Relaxed structures from a DFT study of these cases:
- tris(dimethylamino)silane adsorbed on amorphous SiO2 with 4.1 OH per nm²
- the reaction O-H* + SiH(NMe2)3 → O-SiH(NMe2)2* + HNMe2 (SiH(NMe2)3 = tris(dimethylamino)silane) on amorphous SiO2 with 4.1 OH per nm²
- the reaction O-H* + SiH(NMe2)3 → O-Si(NMe2)3* + H2 (SiH(NMe2)3 = tris(dimethylamino)silane) on amorphous SiO2 with 4.1 OH per nm²

They can include metastable forms and reference structures, such as a clean host or a free molecule. Learned potentials proposed many of the starting structures, and made any amorphous part.

A slab (C6H31N3O60Si30), relaxed in r2SCAN+rVV10 with the first 34 atoms held:
130
Lattice="12.0481 0 0 -0.1842 12.0409 0 0 0 32.5" pbc="T T F"
H 6.495 8.504 6
H 1.397 2.37 6.221
H 5.891 4.253 6.189
H 11.44 11.547 6.236
O 0.269 11.59 6.618
O 0.771 2.226 6.933
O 8.161 3.645 7.092
H 10.634 4.226 7.212
Si 6.606 3.958 7.436
Si 6.571 8.685 7.449
Si 0.771 0.764 7.654
O 7.192 10.182 7.744
H 2.94 4.14 7.884
Si 9.444 3.98 8.027
O 5.941 2.668 8.148
O 7.549 7.546 8.092
O 5.076 8.57 8.086
O 2.237 0.405 8.21
O 6.488 5.182 8.481
O 9.145 0.083 8.704
O 11.695 0.874 8.784
O 9.067 5.368 8.81
O 3.884 10.753 8.875
O 9.703 2.679 8.951
Si 7.654 6.183 8.968
Si 7.948 10.878 9
Si 3.326 0.06 9.346
Si 10.2 1.178 9.301
Si 4.285 9.267 9.312
O 8.806 9.659 9.647
O 2.968 8.441 9.835
O 6.863 11.426 10.101
O 5.329 9.28 10.562
O 2.308 11.819 10.685
Si 3.006 4.288 9.331
O 2.973 5.882 9.473
O 4.469 1.167 9.664
Si 5.365 2.519 9.669
O 4.382 3.752 9.986
O 1.806 3.559 10.146
O 7.318 6.415 10.534
Si 2.838 7.023 10.577
O 6.532 2.635 10.804
O 10.355 1.094 10.904
Si 9.193 9.477 11.22
O 1.395 6.817 11.295
O 10.672 10.012 11.527
O 11.734 3.264 11.563
O 4.133 7.019 11.568
Si 1.299 3.303 11.665
O 9.002 7.958 11.706
Si 7.105 11.492 11.706
O 9.051 3.174 11.796
Si 10.457 2.348 11.936
Si 4.966 8.388 11.903
O 7.964 0.865 12.02
Si 7.61 2.437 12.005
Si 7.659 7.079 11.96
Si 2.014 0.275 12.138
O 8.168 10.357 12.106
O 1.961 1.913 12.231
O 0.341 11.786 12.389
O 6.411 7.993 12.485
O 1.698 4.585 12.612
O 5.865 11.339 12.738
Si 1.165 6.127 12.752
Si 11.422 10.586 12.839
O 3.979 9.234 12.856
O 7.929 6.043 13.164
O 2.786 11.599 13.24
O 10.741 1.82 13.428
O 11.709 6.144 13.368
O 0.234 9.319 13.369
O 7.109 2.756 13.511
O 1.962 7.164 13.734
Si 3.381 10.26 13.948
O 10.396 11.24 13.928
Si 1.17 8.452 14.373
Si 5.95 11.296 14.389
Si 10.308 0.715 14.534
H 3.445 4.549 14.526
H 8.029 10.487 14.61
H 2.049 1.452 14.739
Si 8.236 6.48 14.714
O 9.688 7.233 14.698
O 8.72 0.923 14.771
Si 7.382 1.856 14.864
Si 11.172 6.627 14.851
O 2.291 9.494 14.885
O 7.127 10.285 14.885
O 4.571 10.678 14.939
O 6.203 0.75 14.971
H 1.283 3.699 15.094
H 7.026 8.351 15.12
H 4.948 3.934 15.231
C 4.066 4.557 15.42
O 7.097 7.412 15.352
O 0.147 7.769 15.437
O 8.369 5.142 15.632
H 4.412 5.584 15.591
C 2.16 0.966 15.708
H 1.524 12.011 15.653
H 3.232 0.851 15.91
O 11.052 0.907 15.933
H 9.297 4.992 15.908
O 11.035 5.384 15.87
H 7.599 3.719 16.029
H 11.939 1.306 16.144
O 7.322 2.787 16.161
H 11.779 5.009 16.432
Si 1.729 3.473 16.487
N 3.316 4.061 16.565
N 1.479 1.762 16.732
H 4.981 3.345 17.648
N 0.701 4.306 17.626
H 11.265 2.808 17.776
C 4.106 3.991 17.783
H 1.996 5.958 17.772
H 1.132 0.187 18.079
C 1.646 1.152 18.051
H 4.466 4.985 18.078
H 2.704 0.979 18.283
C 11.612 3.691 18.312
C 1.166 5.51 18.316
H 10.782 4.403 18.366
H 0.356 6.243 18.377
H 3.509 3.593 18.607
H 1.222 1.785 18.827
H 11.868 3.406 19.339
H 1.497 5.282 19.336

A slab (C6H31N3O60Si30), relaxed in r2SCAN+rVV10 with the first 34 atoms held:
130
Lattice="12.0481 0 0 -0.1842 12.0409 0 0 0 32.5" pbc="T T F"
H 6.495 8.504 6
H 1.397 2.37 6.221
H 5.891 4.253 6.189
H 11.44 11.547 6.236
O 0.269 11.59 6.618
O 0.771 2.226 6.933
O 8.161 3.645 7.092
H 10.634 4.226 7.212
Si 6.606 3.958 7.436
Si 6.571 8.685 7.449
Si 0.771 0.764 7.654
O 7.192 10.182 7.744
H 2.94 4.14 7.884
Si 9.444 3.98 8.027
O 5.941 2.668 8.148
O 7.549 7.546 8.092
O 5.076 8.57 8.086
O 2.237 0.405 8.21
O 6.488 5.182 8.481
O 9.145 0.083 8.704
O 11.695 0.874 8.784
O 9.067 5.368 8.81
O 3.884 10.753 8.875
O 9.703 2.679 8.951
Si 7.654 6.183 8.968
Si 7.948 10.878 9
Si 3.326 0.06 9.346
Si 10.2 1.178 9.301
Si 4.285 9.267 9.312
O 8.806 9.659 9.647
O 2.968 8.441 9.835
O 6.863 11.426 10.101
O 5.329 9.28 10.562
O 2.308 11.819 10.685
Si 3.007 4.287 9.33
O 2.974 5.882 9.473
O 4.469 1.167 9.663
Si 5.365 2.519 9.669
O 4.382 3.752 9.987
O 1.805 3.558 10.143
O 7.318 6.415 10.534
Si 2.837 7.023 10.576
O 6.532 2.634 10.804
O 10.354 1.093 10.904
Si 9.192 9.477 11.221
O 1.394 6.819 11.293
O 10.669 10.012 11.53
O 11.732 3.263 11.56
O 4.132 7.019 11.569
Si 1.298 3.302 11.662
O 9.001 7.957 11.706
Si 7.103 11.492 11.707
O 9.051 3.173 11.796
Si 10.457 2.347 11.936
Si 4.965 8.388 11.903
O 7.962 0.864 12.022
Si 7.61 2.436 12.006
Si 7.658 7.079 11.96
Si 2.014 0.274 12.138
O 8.166 10.356 12.107
O 1.961 1.913 12.23
O 0.34 11.786 12.388
O 6.409 7.992 12.485
O 1.697 4.586 12.608
Si 1.163 6.127 12.749
O 5.862 11.339 12.736
Si 11.421 10.586 12.841
O 3.978 9.233 12.856
O 7.927 6.043 13.164
O 2.783 11.598 13.241
O 10.743 1.82 13.428
O 11.707 6.145 13.363
O 0.234 9.32 13.371
O 7.11 2.758 13.512
O 1.961 7.163 13.732
Si 3.379 10.259 13.949
O 10.399 11.242 13.933
Si 1.169 8.45 14.373
Si 5.948 11.297 14.388
Si 10.31 0.719 14.537
H 3.467 4.464 14.466
H 8.027 10.486 14.61
H 1.986 1.447 14.715
Si 8.234 6.48 14.714
O 9.686 7.232 14.697
O 8.722 0.924 14.772
Si 11.169 6.623 14.848
Si 7.382 1.856 14.864
O 2.29 9.491 14.886
O 7.125 10.285 14.884
O 4.57 10.679 14.939
O 6.203 0.75 14.969
H 1.286 3.711 15.075
H 7.023 8.351 15.119
H 4.958 3.858 15.204
C 4.089 4.507 15.36
O 7.095 7.412 15.352
O 0.146 7.764 15.435
H 4.454 5.535 15.476
O 8.366 5.142 15.634
C 2.148 0.984 15.688
H 1.533 12.018 15.671
H 3.23 0.895 15.849
O 11.051 0.917 15.937
H 9.293 4.991 15.909
O 11.033 5.377 15.863
H 7.596 3.718 16.031
H 11.937 1.317 16.149
O 7.32 2.785 16.162
H 11.781 5.008 16.424
Si 1.744 3.494 16.466
N 3.33 4.088 16.529
N 1.489 1.785 16.722
N 0.726 4.335 17.61
H 4.979 3.402 17.656
H 1.997 6.01 17.703
H 11.321 2.815 17.818
C 4.117 4.072 17.75
C 1.706 1.192 18.042
H 4.497 5.074 17.987
H 1.205 0.22 18.098
H 2.773 1.035 18.243
C 11.66 3.715 18.328
C 1.182 5.559 18.268
H 0.362 6.282 18.327
H 10.818 4.412 18.382
H 3.51 3.736 18.594
H 1.297 1.829 18.824
H 1.532 5.357 19.287
H 11.94 3.457 19.356

A slab (C6H31N3O60Si30), relaxed in r2SCAN+rVV10 with the first 34 atoms held:
130
Lattice="12.0481 0 0 -0.1842 12.0409 0 0 0 32.5" pbc="T T F"
H 6.495 8.504 6
H 1.397 2.37 6.221
H 5.891 4.253 6.189
H 11.44 11.547 6.236
O 0.269 11.59 6.618
O 0.771 2.226 6.933
O 8.161 3.645 7.092
H 10.634 4.226 7.212
Si 6.606 3.958 7.436
Si 6.571 8.685 7.449
Si 0.771 0.764 7.654
O 7.192 10.182 7.744
H 2.94 4.14 7.884
Si 9.444 3.98 8.027
O 5.941 2.668 8.148
O 7.549 7.546 8.092
O 5.076 8.57 8.086
O 2.237 0.405 8.21
O 6.488 5.182 8.481
O 9.145 0.083 8.704
O 11.695 0.874 8.784
O 9.067 5.368 8.81
O 3.884 10.753 8.875
O 9.703 2.679 8.951
Si 7.654 6.183 8.968
Si 7.948 10.878 9
Si 3.326 0.06 9.346
Si 10.2 1.178 9.301
Si 4.285 9.267 9.312
O 8.806 9.659 9.647
O 2.968 8.441 9.835
O 6.863 11.426 10.101
O 5.329 9.28 10.562
O 2.308 11.819 10.685
Si 3.006 4.288 9.33
O 2.973 5.882 9.474
O 4.469 1.167 9.663
Si 5.365 2.519 9.669
O 4.382 3.752 9.987
O 1.805 3.558 10.143
O 7.318 6.415 10.534
Si 2.837 7.023 10.577
O 6.532 2.635 10.804
O 10.354 1.094 10.904
Si 9.192 9.477 11.22
O 1.394 6.819 11.294
O 10.67 10.012 11.529
O 11.733 3.263 11.56
O 4.132 7.02 11.57
Si 1.298 3.303 11.662
O 9.002 7.958 11.706
Si 7.104 11.492 11.707
O 9.051 3.174 11.794
Si 10.457 2.348 11.936
Si 4.965 8.389 11.904
O 7.963 0.865 12.02
Si 7.61 2.437 12.005
Si 7.659 7.079 11.96
Si 2.013 0.275 12.138
O 8.166 10.356 12.107
O 1.961 1.913 12.229
O 0.34 11.787 12.387
O 6.41 7.993 12.485
O 1.698 4.586 12.607
Si 1.164 6.127 12.75
O 5.863 11.34 12.737
Si 11.422 10.586 12.84
O 3.979 9.235 12.857
O 7.927 6.043 13.164
O 2.784 11.599 13.241
O 10.742 1.822 13.429
O 11.707 6.145 13.365
O 0.235 9.32 13.369
O 7.111 2.758 13.511
O 1.962 7.163 13.733
Si 3.379 10.26 13.949
O 10.398 11.241 13.931
Si 1.169 8.451 14.373
Si 5.948 11.298 14.389
Si 10.31 0.718 14.536
H 3.464 4.49 14.468
H 8.027 10.49 14.615
H 1.986 1.454 14.713
Si 8.234 6.481 14.714
O 9.686 7.232 14.698
O 8.721 0.922 14.77
Si 11.17 6.625 14.849
Si 7.383 1.856 14.863
O 2.29 9.492 14.886
O 7.124 10.287 14.886
O 4.568 10.682 14.94
O 6.202 0.751 14.97
H 1.291 3.718 15.075
H 7.024 8.352 15.121
H 4.953 3.852 15.184
C 4.094 4.51 15.357
O 7.095 7.413 15.352
O 0.145 7.767 15.435
H 4.473 5.531 15.488
O 8.366 5.143 15.634
C 2.143 0.986 15.685
H 1.522 12.023 15.664
H 3.224 0.892 15.848
O 11.052 0.912 15.935
H 9.293 4.992 15.91
O 11.034 5.38 15.865
H 7.598 3.718 16.029
H 11.934 1.32 16.148
O 7.324 2.785 16.161
H 11.783 5.009 16.423
Si 1.748 3.497 16.466
N 3.337 4.083 16.526
N 1.487 1.789 16.721
H 4.988 3.379 17.64
N 0.738 4.343 17.61
C 4.129 4.052 17.743
H 2.01 6.018 17.675
H 11.332 2.826 17.84
C 1.701 1.189 18.039
H 4.514 5.051 17.987
H 1.188 0.225 18.094
H 2.767 1.017 18.233
C 11.676 3.73 18.342
C 1.199 5.575 18.251
H 0.379 6.298 18.307
H 10.835 4.429 18.395
H 3.524 3.711 18.587
H 1.306 1.83 18.825
H 1.556 5.385 19.27
H 11.963 3.48 19.37

A slab (C6H31N3O60Si30), relaxed in r2SCAN+rVV10 with the first 34 atoms held:
130
Lattice="12.0481 0 0 -0.1842 12.0409 0 0 0 32.5" pbc="T T F"
H 6.495 8.504 6
H 1.397 2.37 6.221
H 5.891 4.253 6.189
H 11.44 11.547 6.236
O 0.269 11.59 6.618
O 0.771 2.226 6.933
O 8.161 3.645 7.092
H 10.634 4.226 7.212
Si 6.606 3.958 7.436
Si 6.571 8.685 7.449
Si 0.771 0.764 7.654
O 7.192 10.182 7.744
H 2.94 4.14 7.884
Si 9.444 3.98 8.027
O 5.941 2.668 8.148
O 7.549 7.546 8.092
O 5.076 8.57 8.086
O 2.237 0.405 8.21
O 6.488 5.182 8.481
O 9.145 0.083 8.704
O 11.695 0.874 8.784
O 9.067 5.368 8.81
O 3.884 10.753 8.875
O 9.703 2.679 8.951
Si 7.654 6.183 8.968
Si 7.948 10.878 9
Si 3.326 0.06 9.346
Si 10.2 1.178 9.301
Si 4.285 9.267 9.312
O 8.806 9.659 9.647
O 2.968 8.441 9.835
O 6.863 11.426 10.101
O 5.329 9.28 10.562
O 2.308 11.819 10.685
Si 3.013 4.299 9.33
O 3.006 5.894 9.47
O 4.47 1.165 9.659
Si 5.364 2.515 9.671
O 4.382 3.748 9.99
O 1.799 3.599 10.143
O 7.316 6.412 10.538
Si 2.845 7.025 10.58
O 6.519 2.612 10.824
O 10.35 1.093 10.901
Si 9.195 9.463 11.213
O 1.408 6.801 11.299
O 11.704 3.301 11.52
O 10.684 9.975 11.499
O 4.13 7.038 11.583
Si 1.27 3.322 11.65
O 8.994 7.95 11.71
Si 7.113 11.488 11.704
O 9.035 3.181 11.763
Si 10.447 2.369 11.903
Si 4.958 8.409 11.914
O 7.975 0.855 12.045
Si 7.612 2.427 12.014
Si 7.648 7.077 11.968
Si 1.998 0.283 12.134
O 8.179 10.353 12.101
O 1.896 1.912 12.184
O 0.331 11.767 12.363
O 6.402 7.996 12.493
O 1.665 4.575 12.635
O 5.873 11.329 12.733
Si 1.177 6.128 12.765
Si 11.43 10.558 12.807
O 3.972 9.275 12.851
O 7.929 6.053 13.181
H 3.786 3.245 13.306
O 2.766 11.647 13.267
O 10.739 1.833 13.389
O 11.714 6.165 13.37
O 0.246 9.307 13.353
O 7.165 2.748 13.536
H 4.594 5.41 13.56
O 1.975 7.173 13.739
O 10.366 11.215 13.865
Si 3.376 10.301 13.955
C 3.811 3.007 14.374
Si 1.187 8.465 14.376
Si 5.979 11.269 14.382
Si 10.361 0.69 14.468
H 4.671 2.354 14.545
H 8.038 10.388 14.51
H 2.912 2.443 14.623
H 5.847 4.79 14.638
C 4.825 5.186 14.609
Si 8.239 6.484 14.733
O 9.699 7.217 14.734
O 7.148 10.233 14.848
O 8.83 0.998 14.875
Si 7.439 1.858 14.895
Si 11.192 6.643 14.854
O 2.294 9.517 14.883
O 4.583 10.701 14.937
O 6.314 0.703 14.98
H 7.06 8.379 15.141
N 3.883 4.227 15.15
H 4.8 6.117 15.174
O 7.122 7.437 15.373
O 0.153 7.793 15.435
O 8.363 5.14 15.648
O 11.371 0.743 15.728
O 11.111 5.378 15.881
H 9.263 4.999 15.99
H 7.55 3.725 16.066
H 11.44 1.549 16.244
O 7.296 2.787 16.187
H -0.078 5.058 16.206
H 1.534 5.046 16.268
Si 2.922 4.521 16.523
H 4.569 2.275 16.866
H 3.351 1.012 17.098
H 3.578 7.874 17.145
N 2.626 2.99 17.234
H 1.995 7.097 17.326
C 3.678 2.006 17.431
N 3.621 5.78 17.437
H 5.638 6.426 17.437
H 5.402 4.688 17.659
C 3.031 7.078 17.671
H 1.066 1.726 17.852
H 0.678 3.463 17.861
C 4.992 5.671 17.903
C 1.466 2.729 18.055
H 3.961 1.928 18.489
H 3.033 7.329 18.739
H 5.05 5.799 18.992
H 1.692 2.773 19.13

A slab (C6H31N3O60Si30), relaxed in r2SCAN+rVV10 with the first 34 atoms held:
130
Lattice="12.0481 0 0 -0.1842 12.0409 0 0 0 32.5" pbc="T T F"
H 6.495 8.504 6
H 1.397 2.37 6.221
H 5.891 4.253 6.189
H 11.44 11.547 6.236
O 0.269 11.59 6.618
O 0.771 2.226 6.933
O 8.161 3.645 7.092
H 10.634 4.226 7.212
Si 6.606 3.958 7.436
Si 6.571 8.685 7.449
Si 0.771 0.764 7.654
O 7.192 10.182 7.744
H 2.94 4.14 7.884
Si 9.444 3.98 8.027
O 5.941 2.668 8.148
O 7.549 7.546 8.092
O 5.076 8.57 8.086
O 2.237 0.405 8.21
O 6.488 5.182 8.481
O 9.145 0.083 8.704
O 11.695 0.874 8.784
O 9.067 5.368 8.81
O 3.884 10.753 8.875
O 9.703 2.679 8.951
Si 7.654 6.183 8.968
Si 7.948 10.878 9
Si 3.326 0.06 9.346
Si 10.2 1.178 9.301
Si 4.285 9.267 9.312
O 8.806 9.659 9.647
O 2.968 8.441 9.835
O 6.863 11.426 10.101
O 5.329 9.28 10.562
O 2.308 11.819 10.685
Si 3.017 4.298 9.327
O 3.023 5.894 9.46
O 4.472 1.162 9.661
Si 5.367 2.513 9.67
O 4.379 3.741 9.991
O 1.795 3.607 10.141
O 7.317 6.42 10.535
Si 2.853 7.021 10.572
O 6.532 2.622 10.807
O 10.355 1.097 10.904
Si 9.196 9.471 11.215
O 1.407 6.79 11.273
O 10.681 9.999 11.495
O 11.728 3.277 11.559
O 4.132 7.032 11.583
Si 1.294 3.319 11.655
O 9.001 7.956 11.71
Si 7.108 11.49 11.706
O 9.045 3.176 11.789
Si 10.454 2.357 11.929
Si 4.963 8.403 11.912
O 7.969 0.86 12.034
Si 7.609 2.432 12.011
Si 7.656 7.08 11.964
Si 2.006 0.284 12.135
O 8.171 10.353 12.102
O 1.956 1.92 12.187
O 0.331 11.793 12.385
O 6.407 7.995 12.494
O 1.696 4.579 12.633
Si 1.174 6.129 12.741
O 5.866 11.332 12.733
O 3.971 9.266 12.848
Si 11.411 10.583 12.813
O 7.937 6.041 13.163
O 11.716 6.156 13.345
O 2.763 11.635 13.269
O 10.736 1.826 13.422
O 0.222 9.327 13.365
O 7.116 2.756 13.517
O 1.965 7.182 13.712
O 10.334 11.225 13.859
Si 3.37 10.285 13.952
Si 1.166 8.463 14.362
Si 5.954 11.285 14.384
Si 10.309 0.691 14.498
H 1.159 2.138 14.51
H 8.015 10.415 14.53
Si 8.269 6.44 14.717
O 9.715 7.199 14.714
O 8.748 0.965 14.814
Si 7.382 1.863 14.877
Si 11.203 6.599 14.85
O 2.282 9.506 14.879
O 7.125 10.263 14.87
O 4.566 10.691 14.941
O 6.225 0.735 14.966
H 2.603 3.037 14.974
H 7.028 8.283 15.146
H 0.985 3.751 15.185
C 1.562 2.831 15.253
O 7.13 7.351 15.388
O 0.16 7.765 15.431
O 8.434 5.083 15.603
O 11.197 0.733 15.83
O 11.152 5.326 15.837
H 1.774 0.257 15.949
H 9.359 4.94 15.886
H 11.831 1.421 16.107
H 7.591 3.706 16.058
O 7.273 2.787 16.174
H 3.254 1.114 16.418
H 2.725 4.802 16.454
H 11.918 5.083 16.49
N 1.462 2.242 16.581
C 2.193 0.976 16.66
H 2.054 6.401 16.8
C 2.231 5.406 17.213
N 0.95 4.801 17.613
H 2.114 0.55 17.659
Si 0.989 3.078 18.011
H 2.909 5.51 18.069
H 3.763 2.882 18.183
H 0.169 6.628 18.306
H 11.654 2.798 18.465
C 0.33 5.612 18.675
H 11.411 5.19 18.951
C 3.448 2.626 19.195
N 2.001 2.643 19.308
H 3.853 1.633 19.427
H 0.964 5.663 19.568
H 3.91 3.344 19.884
C 1.521 2.305 20.632
H 0.431 2.307 20.654
H 1.866 1.306 20.93
H 1.88 3.018 21.385

A slab (H12O60Si29), relaxed in r2SCAN+rVV10 with the first 34 atoms held:
101
Lattice="12.0481 0 0 -0.1842 12.0409 0 0 0 32.5" pbc="T T F"
H 6.495 8.504 6
H 1.397 2.37 6.221
H 5.891 4.253 6.189
H 11.44 11.547 6.236
O 0.269 11.591 6.618
O 0.771 2.226 6.933
O 8.161 3.645 7.092
H 10.633 4.226 7.212
Si 6.606 3.958 7.436
Si 6.571 8.685 7.449
Si 0.771 0.764 7.654
O 7.192 10.182 7.744
H 2.94 4.14 7.884
Si 9.444 3.98 8.027
O 5.941 2.668 8.148
O 7.549 7.546 8.092
O 5.076 8.57 8.086
O 2.237 0.405 8.21
O 6.488 5.182 8.481
O 9.145 0.083 8.704
O 11.695 0.874 8.784
O 9.067 5.368 8.81
O 3.884 10.753 8.875
O 9.703 2.679 8.951
Si 7.654 6.183 8.968
Si 7.948 10.878 9.001
Si 3.326 0.06 9.347
Si 10.2 1.178 9.301
Si 4.285 9.267 9.312
O 8.806 9.659 9.647
O 2.968 8.441 9.835
O 6.863 11.426 10.101
O 5.329 9.28 10.562
O 2.308 11.819 10.685
Si 3.013 4.297 9.331
O 3.007 5.892 9.467
O 4.471 1.166 9.662
Si 5.363 2.518 9.667
O 4.385 3.751 9.985
O 1.81 3.586 10.155
O 7.328 6.399 10.545
Si 2.843 7.023 10.578
O 6.531 2.636 10.801
O 10.362 1.096 10.9
Si 9.194 9.473 11.217
O 1.403 6.789 11.288
O 10.687 9.975 11.499
O 11.737 3.281 11.553
O 4.127 7.037 11.584
O 9.058 3.196 11.749
Si 1.305 3.312 11.672
O 8.994 7.957 11.714
Si 7.115 11.503 11.705
Si 10.46 2.367 11.907
Si 4.956 8.407 11.912
O 7.987 0.875 12
Si 7.629 2.445 11.98
Si 7.65 7.083 11.967
Si 2.007 0.28 12.139
O 8.177 10.365 12.102
O 1.948 1.913 12.22
O 0.331 11.776 12.355
O 6.405 8.001 12.479
O 1.701 4.571 12.643
O 5.875 11.383 12.742
Si 1.179 6.117 12.757
Si 11.451 10.548 12.801
O 3.989 9.275 12.862
O 7.919 6.091 13.222
O 0.271 9.3 13.343
O 2.754 11.621 13.27
O 10.711 1.825 13.4
O 11.716 6.145 13.356
O 7.174 2.769 13.501
O 1.981 7.159 13.725
O 10.4 11.188 13.878
Si 3.37 10.286 13.966
Si 1.188 8.439 14.376
Si 5.938 11.356 14.394
Si 10.33 0.659 14.451
Si 8.197 6.644 14.735
O 9.71 7.226 14.741
H 8.033 10.633 14.688
O 8.752 0.859 14.751
Si 7.454 1.856 14.839
Si 11.191 6.593 14.85
O 2.3 9.487 14.892
O 7.131 10.362 14.896
O 4.567 10.731 14.941
O 6.231 0.807 14.978
H 7.105 8.635 15.106
O 7.136 7.683 15.321
O 0.154 7.75 15.42
O 11.25 0.769 15.772
O 11.182 5.297 15.821
O 8.125 5.388 15.806
H 7.752 3.745 15.922
O 7.569 2.807 16.118
H 11.343 1.622 16.201
H 10.328 5.072 16.204
H 7.62 5.654 16.584

A slab (C4H24N2O60Si30), relaxed in r2SCAN+rVV10 with the first 34 atoms held:
120
Lattice="12.0481 0 0 -0.1842 12.0409 0 0 0 32.5" pbc="T T F"
H 6.495 8.504 6
H 1.397 2.37 6.221
H 5.891 4.253 6.189
H 11.44 11.547 6.236
O 0.269 11.591 6.618
O 0.771 2.226 6.933
O 8.161 3.645 7.092
H 10.633 4.226 7.212
Si 6.606 3.958 7.436
Si 6.571 8.685 7.449
Si 0.771 0.764 7.654
O 7.192 10.182 7.744
H 2.94 4.14 7.884
Si 9.444 3.98 8.027
O 5.941 2.668 8.148
O 7.549 7.546 8.092
O 5.076 8.57 8.086
O 2.237 0.405 8.21
O 6.488 5.182 8.481
O 9.145 0.083 8.704
O 11.695 0.874 8.784
O 9.067 5.368 8.81
O 3.884 10.753 8.875
O 9.703 2.679 8.951
Si 7.654 6.183 8.968
Si 7.948 10.878 9.001
Si 3.326 0.06 9.347
Si 10.2 1.178 9.301
Si 4.285 9.267 9.312
O 8.806 9.659 9.647
O 2.968 8.441 9.835
O 6.863 11.426 10.101
O 5.329 9.28 10.562
O 2.308 11.819 10.685
Si 3.024 4.299 9.329
O 3.026 5.895 9.451
O 4.469 1.164 9.658
Si 5.362 2.512 9.662
O 4.394 3.75 9.989
O 1.82 3.594 10.155
O 7.317 6.421 10.533
Si 2.849 7.018 10.568
O 6.538 2.597 10.788
O 10.344 1.098 10.904
Si 9.197 9.47 11.218
O 1.403 6.773 11.261
O 11.738 3.285 11.526
O 10.668 10.016 11.536
O 4.133 7.026 11.576
O 9.039 3.184 11.741
Si 1.307 3.318 11.67
O 8.999 7.957 11.712
Si 7.104 11.485 11.701
Si 10.457 2.383 11.897
Si 4.961 8.397 11.91
Si 7.616 2.433 11.983
Si 7.656 7.076 11.966
Si 2.004 0.281 12.144
O 7.954 0.853 12.083
O 8.169 10.352 12.104
O 1.95 1.916 12.216
O 0.323 11.799 12.393
O 6.406 7.99 12.494
O 1.702 4.579 12.643
Si 1.17 6.128 12.74
O 5.848 11.287 12.697
O 3.972 9.25 12.856
Si 11.389 10.616 12.855
O 7.939 6.028 13.154
O 11.715 6.142 13.345
O 2.761 11.613 13.265
O 10.711 1.881 13.398
O 0.171 9.364 13.447
O 7.121 2.796 13.482
O 1.951 7.211 13.683
O 10.305 11.306 13.886
Si 3.363 10.268 13.96
Si 5.963 11.231 14.341
Si 1.146 8.459 14.387
H 8.004 10.307 14.374
Si 10.315 0.779 14.506
Si 8.273 6.394 14.72
O 9.717 7.143 14.743
Si 7.352 1.902 14.833
O 7.152 10.227 14.822
O 6.297 0.688 14.883
H 3.995 5.037 14.869
Si 11.213 6.55 14.867
O 2.281 9.492 14.89
O 4.579 10.676 14.934
O 8.809 1.195 14.967
H 7.076 8.272 15.153
H 4.558 2.814 15.343
H 4.776 6.544 15.376
O 7.147 7.334 15.384
O 0.164 7.718 15.441
O 8.496 5.046 15.583
C 4.254 5.651 15.733
O 11.326 0.821 15.764
H 7.795 4.403 15.793
O 11.261 5.267 15.848
H 10.375 4.907 16.01
O 6.975 2.875 16.072
H 11.419 1.645 16.246
H 3.321 5.97 16.216
Si 5.381 3.243 16.5
N 5.091 4.902 16.66
H 6.083 6.541 17.531
H 6.758 1.087 17.815
C 5.491 5.671 17.827
N 5.154 2.432 17.978
H 5.191 0.313 18.12
C 5.812 1.192 18.344
H 3.469 3.6 18.423
H 4.613 6.025 18.382
H 6.088 5.052 18.5
H 3.197 1.853 18.564
C 3.928 2.657 18.724
H 6.026 1.184 19.419
H 4.138 2.71 19.799
